Relaxed surfaces of NiF2 (Pbcn)

Miller indices refer to the conventional cell with roughly a = 4.6 Å, b = 5.6 Å, c = 5.1 Å. A slab's termination, or an adsorbate's site, needn't be the most stable one. Unless it was free, the lattice is the bulk crystal's, which may come from another functional.

A (110) slab (24 F and 12 Ni atoms), relaxed in r2SCAN:
36
Lattice="5.1059 0 0 0 7.2211 0 0 0 23.5282" pbc="T T F"
F 2.235 0.149 7.044
F 0.317 3.759 7.044
F 4.683 1.15 7.759
Ni 3.879 2.966 7.818
F 2.975 4.761 7.759
Ni 3.779 6.576 7.819
F 2.158 2.416 8.607
F 0.394 6.027 8.608
Ni 1.29 0.617 8.691
Ni 1.262 4.227 8.691
F 4.7 3.446 9.54
F 2.958 7.057 9.54
F 0.409 0.909 10.487
F 2.144 4.519 10.487
Ni 3.839 0.138 11.287
F 2.97 1.951 11.343
Ni 3.82 3.748 11.287
F 4.689 5.561 11.343
Ni 1.267 1.39 12.241
F 0.417 3.187 12.185
Ni 1.286 5 12.241
F 2.136 6.798 12.185
F 4.697 0.619 13.041
F 2.962 4.229 13.041
F 2.148 1.692 13.988
F 0.406 5.302 13.989
Ni 3.816 0.911 14.837
Ni 3.844 4.522 14.837
F 4.712 2.722 14.92
F 2.948 6.333 14.921
Ni 1.327 2.172 15.709
Ni 1.227 5.783 15.71
F 0.423 0.377 15.769
F 2.13 3.988 15.769
F 2.871 1.379 16.484
F 4.789 4.989 16.484

A (111) slab (32 F and 16 Ni atoms), relaxed in r2SCAN:
48
Lattice="6.8283 0 0 3.0105 6.5636 0 0 0 25.212" pbc="T T F"
F 5.363 0.954 7.071
F 2.649 0.64 7.431
F 3.547 5.356 7.575
Ni 3.975 1.908 7.99
F 7.418 4.929 8.02
Ni 5.413 5.383 7.971
F 5.393 3.355 8.219
Ni 8.921 6.285 8.466
Ni 7.324 3.04 8.615
F 2.484 2.97 8.852
F 7.213 1.164 9.146
F 4.536 0.822 9.548
F 5.319 5.672 9.92
F 2.624 5.429 10.255
F 7.309 3.616 10.491
Ni 0.94 0.255 10.846
Ni 2.473 3.541 10.815
F 4.447 3.231 11.006
F 2.387 1.579 11.244
Ni 4.366 1.266 11.459
Ni 5.856 4.564 11.48
F 6.343 1.229 11.828
F 7.217 5.935 12.037
F 4.503 5.702 12.436
F 2.325 3.923 12.776
F 6.44 3.69 13.175
F 4.303 1.833 13.384
Ni 7.801 5.061 13.732
Ni 6.28 1.796 13.753
F 1.431 1.482 13.968
F 9.209 6.394 14.206
Ni 2.878 2.806 14.366
Ni 4.355 6.084 14.397
F 6.348 6.009 14.721
F 4.204 4.196 14.957
F 8.338 3.953 15.292
F 6.11 2.239 15.664
F 3.434 1.898 16.066
F 1.334 0.091 16.36
Ni 3.323 0.022 16.597
Ni 4.736 3.34 16.746
F 8.264 6.27 16.993
Ni 6.671 1.153 17.222
Ni 8.243 4.242 17.241
F 6.238 4.696 17.192
F 3.281 4.269 17.637
F 1.169 2.421 17.781
F 5.283 2.107 18.141

A (221) slab (56 F and 28 Ni atoms), relaxed in r2SCAN:
84
Lattice="7.2211 0 0 -2.8467 10.8043 0 0 0 26.6123" pbc="T T F"
F 0.176 2.35 7.095
F 4.761 1.952 7.997
F -1.154 4.545 8.038
F 0.907 10.194 8.109
Ni 6.568 1.131 8.312
Ni 2.961 1.1 8.358
F 2.439 3.028 8.4
Ni 0.554 3.756 8.382
Ni 4.301 3.897 8.433
F 3.493 5.609 8.482
F 1.155 0.297 8.583
F 4.587 8.348 8.704
F 1.878 7.837 9.591
F 3.171 10.569 9.608
F -0.171 2.445 9.693
F 0.907 5.202 9.707
Ni 3.741 7.012 9.813
Ni 0.122 7.017 9.975
Ni -2.239 9.723 9.999
Ni 1.379 9.767 9.964
F 3.447 0.835 10.24
F -0.42 8.895 10.204
F -1.634 6.232 10.286
F 4.523 3.528 10.354
F 3.187 5.704 11.299
F 4.18 8.39 11.282
F 0.898 0.333 11.431
F 1.946 3.023 11.363
Ni 0.133 2.18 11.623
Ni 3.741 2.202 11.63
Ni 1.409 4.927 11.673
Ni 5 4.944 11.699
F -0.413 4.103 11.899
F 0.642 6.777 11.853
F 5.556 1.412 11.973
F 1.675 9.529 11.96
F 3.186 0.891 13.028
F 4.213 3.601 12.979
F -0.892 9.011 13.033
F 5.293 6.342 13.074
Ni 0.907 8.194 13.242
Ni 4.504 8.184 13.227
Ni 1.398 0.099 13.386
Ni 4.995 0.089 13.37
F 0.609 1.941 13.538
F 1.689 4.682 13.633
F 2.716 7.393 13.585
F 3.947 10.077 13.58
F 0.346 6.872 14.639
F -0.906 4.181 14.714
F 1.38 9.559 14.652
F 5.26 1.506 14.76
Ni 0.902 3.339 14.913
Ni 4.493 3.357 14.939
Ni -1.452 6.104 14.99
Ni 2.161 6.082 14.983
F 3.956 5.26 15.249
F 5.004 7.951 15.182
F 2.715 2.579 15.313
F -1.125 10.698 15.33
F 0.315 2.052 16.326
F 1.379 4.755 16.258
F 2.455 7.449 16.372
F 3.475 10.193 16.409
Ni 5.78 1.267 16.637
Ni 1.676 9.321 16.648
Ni -1.927 9.365 16.613
Ni 2.161 1.272 16.799
F 4.994 3.081 16.905
F -1.148 5.838 16.919
F 4.024 0.446 17.021
F -0.116 8.519 17.004
F -1.532 10.739 17.908
F 4.747 7.986 18.03
F 2.409 2.674 18.13
Ni 1.601 4.386 18.18
Ni 5.347 4.527 18.23
F 3.463 5.255 18.212
Ni -0.666 7.153 18.301
Ni 2.941 7.184 18.255
F 2.149 8.893 18.503
F -0.165 3.739 18.575
F 1.141 6.331 18.615
F -1.495 5.934 19.517

A (001) slab (24 F and 12 Ni atoms), relaxed in r2SCAN:
36
Lattice="4.5339 0 0 0 5.6202 0 0 0 28.4635" pbc="T T F"
F 0.996 2.353 7.061
F 1.272 5.163 7.061
Ni 0.121 0.859 7.877
Ni 2.147 3.669 7.877
F 3.255 2.118 8.622
F 3.547 4.928 8.622
F 1.071 0.658 9.6
F 1.196 3.468 9.6
Ni 2.284 1.995 10.4
Ni 4.517 4.805 10.399
F 3.462 0.654 11.259
F 3.34 3.464 11.259
F 1.211 2.143 12.101
F 1.056 4.953 12.101
Ni 0.002 0.813 12.956
Ni 2.265 3.623 12.956
F 3.34 2.154 13.814
F 3.461 4.965 13.814
F 1.073 0.656 14.649
F 1.194 3.466 14.649
Ni 2.269 1.998 15.507
Ni 4.532 4.808 15.507
F 3.478 0.667 16.362
F 3.323 3.478 16.362
F 1.194 2.157 17.204
F 1.072 4.967 17.204
Ni 0.017 0.815 18.064
Ni 2.25 3.625 18.064
F 3.338 2.153 18.863
F 3.463 4.962 18.863
F 0.987 0.692 19.841
F 1.279 3.502 19.841
Ni 2.387 1.951 20.587
Ni 4.413 4.761 20.587
F 3.262 0.457 21.402
F 3.538 3.267 21.402
